Relaxed structures from a DFT study of the Σ11 (113)[1-10] symmetric tilt grain boundary in bcc Ta

They can include metastable forms and reference structures, such as a clean host or a free molecule. Learned potentials proposed many of the starting structures, and made any amorphous part.

One form of the boundary (Ta52), relaxed in r2SCAN:
{"group": "Cmc2_1", "cell": {"a": 4.674, "b": 15.501, "c": 26.385}, "sites": [["Ta", "4a", 0, 0.0095, 0.2313], ["Ta", "4a", 0, 0.012, 0.0295], ["Ta", "4a", 0, 0.019, 0.8311], ["Ta", "4a", 0, 0.0791, 0.433], ["Ta", "4a", 0, 0.0804, 0.6374], ["Ta", "4a", 0, 0.1018, 0.1262], ["Ta", "4a", 0, 0.1048, 0.9201], ["Ta", "4a", 0, 0.1654, 0.3348], ["Ta", "4a", 0, 0.1711, 0.5457], ["Ta", "4a", 0, 0.1924, 0.7773], ["Ta", "4a", 0, 0.1946, 0.0114], ["Ta", "4a", 0, 0.1949, 0.2259], ["Ta", "4a", 0, 0.259, 0.4527], ["Ta", "4a", 0, 0.26, 0.6685], ["Ta", "4a", 0, 0.2806, 0.1043], ["Ta", "4a", 0, 0.2839, 0.8884], ["Ta", "4a", 0, 0.3423, 0.3626], ["Ta", "4a", 0, 0.3512, 0.5694], ["Ta", "4a", 0, 0.3667, 0.1897], ["Ta", "4a", 0, 0.3748, 0.9884], ["Ta", "4a", 0, 0.3781, 0.7801], ["Ta", "4a", 0, 0.4337, 0.278], ["Ta", "4a", 0, 0.4413, 0.4746], ["Ta", "4a", 0, 0.4445, 0.6796], ["Ta", "4a", 0, 0.4651, 0.0844], ["Ta", "4a", 0, 0.4684, 0.8797]]}

One form of the boundary (Ta50), relaxed in r2SCAN:
{"group": "Cmc2_1", "cell": {"a": 4.674, "b": 15.501, "c": 25.332}, "sites": [["Ta", "4a", 0, 0.0271, 0.2882], ["Ta", "4a", 0, 0.0297, 0.0859], ["Ta", "4a", 0, 0.0414, 0.8798], ["Ta", "4a", 0, 0.0586, 0.4895], ["Ta", "4a", 0, 0.069, 0.7018], ["Ta", "4a", 0, 0.1209, 0.1826], ["Ta", "4a", 0, 0.1272, 0.9686], ["Ta", "4a", 0, 0.1485, 0.3911], ["Ta", "4a", 0, 0.1528, 0.6069], ["Ta", "4a", 0, 0.2129, 0.0675], ["Ta", "4a", 0, 0.2133, 0.8422], ["Ta", "4a", 0, 0.2141, 0.2862], ["Ta", "4a", 0, 0.2415, 0.5067], ["Ta", "4a", 0, 0.2449, 0.7283], ["Ta", "4a", 0, 0.3048, 0.1723], ["Ta", "4a", 0, 0.3055, 0.9471], ["Ta", "4a", 0, 0.3326, 0.6262], ["Ta", "4a", 0, 0.3328, 0.4017], ["Ta", "4a", 0, 0.393, 0.0477], ["Ta", "4a", 0, 0.3986, 0.2862], ["Ta", "4a", 0, 0.3995, 0.8379], ["Ta", "4a", 0, 0.4225, 0.5278], ["Ta", "4a", 0, 0.4264, 0.7339], ["Ta", "4a", 0, 0.4831, 0.1431], ["Ta", "4a", 0, 0.4877, 0.9342]]}

One form of the boundary (Ta102), relaxed in r2SCAN:
102
Lattice="9.3474 0 0 -2.3369 7.7505 0 0 0 25.8377" pbc="T T T"
Ta 2.357 1.771 0.118
Ta 7.004 1.777 0.069
Ta 4.671 6.671 0.502
Ta 0.008 6.661 0.552
Ta 0.008 3.861 1.082
Ta 4.68 3.889 1.13
Ta 0.007 1.046 1.539
Ta 4.676 1.058 1.559
Ta 2.367 5.929 2.026
Ta 6.992 5.921 2.024
Ta 2.359 3.174 2.693
Ta 7.018 3.187 2.667
Ta 7.022 0.365 2.908
Ta 2.335 0.35 2.95
Ta 0.008 5.173 3.498
Ta 4.691 5.228 3.833
Ta -0.054 2.411 4.091
Ta 4.74 2.432 4.083
Ta 2.54 7.293 4.297
Ta 6.8 7.273 4.308
Ta 7.118 4.585 5.415
Ta 7.007 1.622 5.538
Ta 2.347 1.982 5.506
Ta 2.256 4.735 5.507
Ta -0.017 6.967 5.465
Ta 4.646 6.116 6.738
Ta -0.057 0.263 6.784
Ta 4.707 0.309 6.759
Ta 4.712 3.242 6.831
Ta -0.028 3.109 6.922
Ta -0.017 5.822 7.774
Ta 2.332 1.001 8.104
Ta 7.007 0.982 8.184
Ta 2.34 3.835 8.357
Ta 7.012 3.836 8.367
Ta 2.418 6.596 9.055
Ta 6.918 6.574 9.093
Ta 0.02 1.697 9.518
Ta 4.653 1.774 9.47
Ta 4.666 4.579 9.823
Ta -0.001 4.492 10.014
Ta 0.008 7.351 10.514
Ta 4.657 7.38 10.576
Ta 2.361 2.462 10.963
Ta 6.986 2.469 10.971
Ta 6.983 5.247 11.517
Ta 2.362 5.253 11.495
Ta 0.003 0.336 11.994
Ta 4.667 0.355 11.986
Ta 0.006 3.161 12.482
Ta 4.657 3.191 12.472
Ta 0.007 5.974 12.988
Ta 4.654 5.98 13.037
Ta 2.339 1.08 13.42
Ta 7.003 1.089 13.471
Ta 2.331 3.861 14.049
Ta 7.003 3.89 14
Ta 2.335 6.693 14.478
Ta 7.003 6.704 14.458
Ta 0.018 1.83 14.943
Ta 4.644 1.822 14.945
Ta -0.007 4.563 15.585
Ta 4.652 4.577 15.612
Ta -0.011 7.385 15.827
Ta 4.676 7.4 15.869
Ta 7.003 2.577 16.417
Ta 2.32 2.523 16.752
Ta 2.27 5.319 17.001
Ta 7.065 5.339 17.01
Ta 0.21 0.478 17.227
Ta 4.47 0.458 17.216
Ta -0.108 3.165 18.333
Ta 7.028 0.783 18.383
Ta 4.754 3.016 18.426
Ta 4.663 5.768 18.425
Ta 0.004 6.128 18.456
Ta 2.365 1.634 19.657
Ta 2.299 4.509 19.75
Ta 2.303 7.441 19.677
Ta 7.067 7.487 19.703
Ta 7.039 4.641 19.841
Ta 7.027 1.928 20.693
Ta 4.679 6.749 21.022
Ta 0.004 6.768 21.103
Ta -0.001 3.915 21.286
Ta 4.671 3.915 21.276
Ta 0.093 1.176 22.011
Ta 4.593 1.154 21.974
Ta 2.357 5.977 22.388
Ta 6.99 6.054 22.437
Ta 2.344 3.171 22.742
Ta 7.012 3.258 22.933
Ta 7.003 0.399 23.433
Ta 2.353 0.371 23.495
Ta 0.024 5.281 23.889
Ta 4.65 5.289 23.882
Ta 0.028 2.504 24.436
Ta 4.648 2.497 24.414
Ta 2.343 7.396 24.905
Ta 7.008 7.414 24.913
Ta 2.353 4.56 25.391
Ta 7.004 4.59 25.4

One form of the boundary (Ta52), relaxed in r2SCAN:
{"group": "C222_1", "cell": {"a": 4.674, "b": 15.501, "c": 26.126}, "sites": [["Ta", "4b", 0, 0.0495, 0.75], ["Ta", "4b", 0, 0.2248, 0.75], ["Ta", "8c", 0.0357, 0.4078, 0.304], ["Ta", "8c", 0.065, 0.1368, 0.643], ["Ta", "8c", 0.0834, 0.2255, 0.3136], ["Ta", "8c", 0.0871, 0.3187, 0.4131], ["Ta", "8c", 0.0925, 0.0449, 0.5475], ["Ta", "8c", 0.0925, 0.4085, 0.5094], ["Ta", "8c", 0.0965, 0.2268, 0.5291], ["Ta", "8c", 0.0972, 0.1379, 0.4332], ["Ta", "8c", 0.0984, 0.3157, 0.6245], ["Ta", "8c", 0.0989, 0.4974, 0.6034], ["Ta", "8c", 0.1252, 0.0468, 0.3403], ["Ta", "8c", 0.1937, 0.3989, 0.7179]]}

One form of the boundary (Ta106), relaxed in r2SCAN:
106
Lattice="9.3474 0 0 2.3369 7.7505 0 0 0 26.8498" pbc="T T T"
Ta 10.51 4.932 0.256
Ta 5.837 4.951 0.268
Ta 1.162 2.096 0.632
Ta 5.843 2.119 0.656
Ta 8.189 7.054 1.215
Ta 3.479 7.045 1.255
Ta 8.182 4.23 1.7
Ta 3.488 4.223 1.753
Ta 8.184 1.382 2.116
Ta 3.493 1.388 2.152
Ta 5.832 6.331 2.738
Ta 10.502 6.358 2.8
Ta 1.156 3.527 3.182
Ta 5.836 3.513 3.166
Ta 5.857 0.646 3.653
Ta 1.139 0.652 3.676
Ta 3.481 5.65 4.345
Ta 8.17 5.658 4.316
Ta 8.165 2.84 4.538
Ta 3.502 2.82 4.566
Ta 5.839 7.651 5.14
Ta 10.494 7.709 5.48
Ta 5.891 4.884 5.73
Ta 10.447 4.908 5.726
Ta 0.964 2.023 5.934
Ta 6.038 1.994 5.939
Ta 3.516 1.698 7.098
Ta 3.496 4.45 7.144
Ta 8.065 7.06 7.055
Ta 3.586 7.199 7.128
Ta 8.178 4.092 7.179
Ta 8.204 0.839 8.379
Ta 5.898 2.736 8.427
Ta 1.136 2.784 8.398
Ta 10.476 5.715 8.468
Ta 5.875 5.588 8.562
Ta 3.533 0.559 9.407
Ta 3.512 3.477 9.756
Ta 8.188 3.451 9.832
Ta 3.503 6.317 9.979
Ta 8.18 6.32 9.991
Ta 1.094 1.329 10.698
Ta 5.934 1.309 10.748
Ta 10.536 4.248 11.121
Ta 5.826 4.172 11.168
Ta 10.522 7.065 11.422
Ta 5.845 6.975 11.627
Ta 3.501 2.084 12.19
Ta 8.199 2.11 12.242
Ta 3.486 4.937 12.585
Ta 8.202 4.937 12.609
Ta 3.482 7.743 13.108
Ta 8.211 7.727 13.147
Ta 1.174 2.818 13.681
Ta 5.848 2.799 13.692
Ta 5.841 5.631 14.08
Ta 10.522 5.654 14.057
Ta 3.495 0.697 14.64
Ta 8.205 0.705 14.68
Ta 3.502 3.521 15.125
Ta 8.197 3.527 15.177
Ta 3.501 6.369 15.541
Ta 8.191 6.362 15.577
Ta 1.182 1.392 16.225
Ta 5.852 1.419 16.162
Ta 5.849 4.237 16.591
Ta 10.528 4.224 16.607
Ta 5.828 7.105 17.078
Ta 10.545 7.099 17.1
Ta 3.515 2.093 17.741
Ta 8.204 2.101 17.77
Ta 3.519 4.91 17.963
Ta 8.182 4.931 17.99
Ta 5.846 0.099 18.565
Ta 1.19 0.041 18.905
Ta 1.238 2.843 19.151
Ta 5.793 2.867 19.155
Ta 10.72 5.727 19.359
Ta 5.646 5.757 19.364
Ta 3.62 0.69 20.48
Ta 8.169 6.052 20.523
Ta 8.098 0.552 20.553
Ta 8.189 3.301 20.569
Ta 3.506 3.658 20.604
Ta 10.549 4.966 21.822
Ta 3.48 6.912 21.804
Ta 1.208 2.035 21.893
Ta 5.786 5.014 21.852
Ta 5.809 2.163 21.987
Ta 8.152 7.191 22.832
Ta 8.172 4.273 23.181
Ta 3.496 4.299 23.257
Ta 3.504 1.431 23.416
Ta 8.181 1.434 23.404
Ta 10.59 6.421 24.123
Ta 5.751 6.441 24.173
Ta 1.148 3.503 24.546
Ta 5.858 3.579 24.593
Ta 1.162 0.686 24.847
Ta 5.839 0.775 25.051
Ta 8.184 5.667 25.615
Ta 3.485 5.64 25.667
Ta 3.482 2.813 26.034
Ta 8.198 2.814 26.009
Ta 8.202 0.008 26.533
Ta 3.473 0.023 26.572

The cleaved cell (Ta52, net moment 2.5 μB), relaxed in r2SCAN:
52
Lattice="4.6737 0 0 -2.3369 7.7505 0 0 0 39.3853" pbc="T T F"
Ta 1.17 3.468 7.162
Ta 1.17 6.232 7.472
Ta 3.507 1.495 8.007
Ta -1.167 4.347 8.351
Ta -1.167 7.129 8.83
Ta 1.17 2.201 9.419
Ta 1.17 4.998 9.842
Ta 3.507 0.042 10.318
Ta 3.507 2.894 10.873
Ta -1.167 5.746 11.33
Ta 1.17 0.809 11.883
Ta 1.17 3.64 12.365
Ta 1.17 6.489 12.807
Ta 3.507 1.524 13.412
Ta -1.167 4.367 13.813
Ta -1.167 7.245 14.351
Ta 1.17 2.256 14.913
Ta 1.17 5.086 15.198
Ta 3.507 0.135 16.044
Ta 3.507 2.991 16.326
Ta -1.167 5.922 16.591
Ta 1.17 0.84 17.562
Ta 1.17 3.731 17.675
Ta -1.167 4.899 18.921
Ta 3.507 1.987 18.977
Ta 1.17 6.868 18.976
Ta 1.17 4.161 20.311
Ta 1.17 1.325 20.436
Ta -1.167 6.334 21.138
Ta 3.507 3.405 21.61
Ta 3.507 0.55 21.85
Ta 1.17 5.522 22.634
Ta 1.17 2.677 23.021
Ta -1.167 7.638 23.522
Ta -1.167 4.799 24.102
Ta 3.507 1.952 24.5
Ta 1.17 6.898 25.048
Ta 1.17 4.059 25.564
Ta 1.17 1.246 26.002
Ta -1.167 6.201 26.559
Ta 3.507 3.375 27.01
Ta 3.507 0.553 27.518
Ta 1.17 5.478 28.046
Ta 1.17 2.621 28.512
Ta -1.167 7.518 29.074
Ta -1.167 4.731 29.534
Ta 3.507 1.937 29.979
Ta 1.17 6.869 30.56
Ta 1.17 4.088 31.027
Ta 1.17 1.228 31.378
Ta -1.167 5.968 31.908
Ta 3.507 3.213 32.223
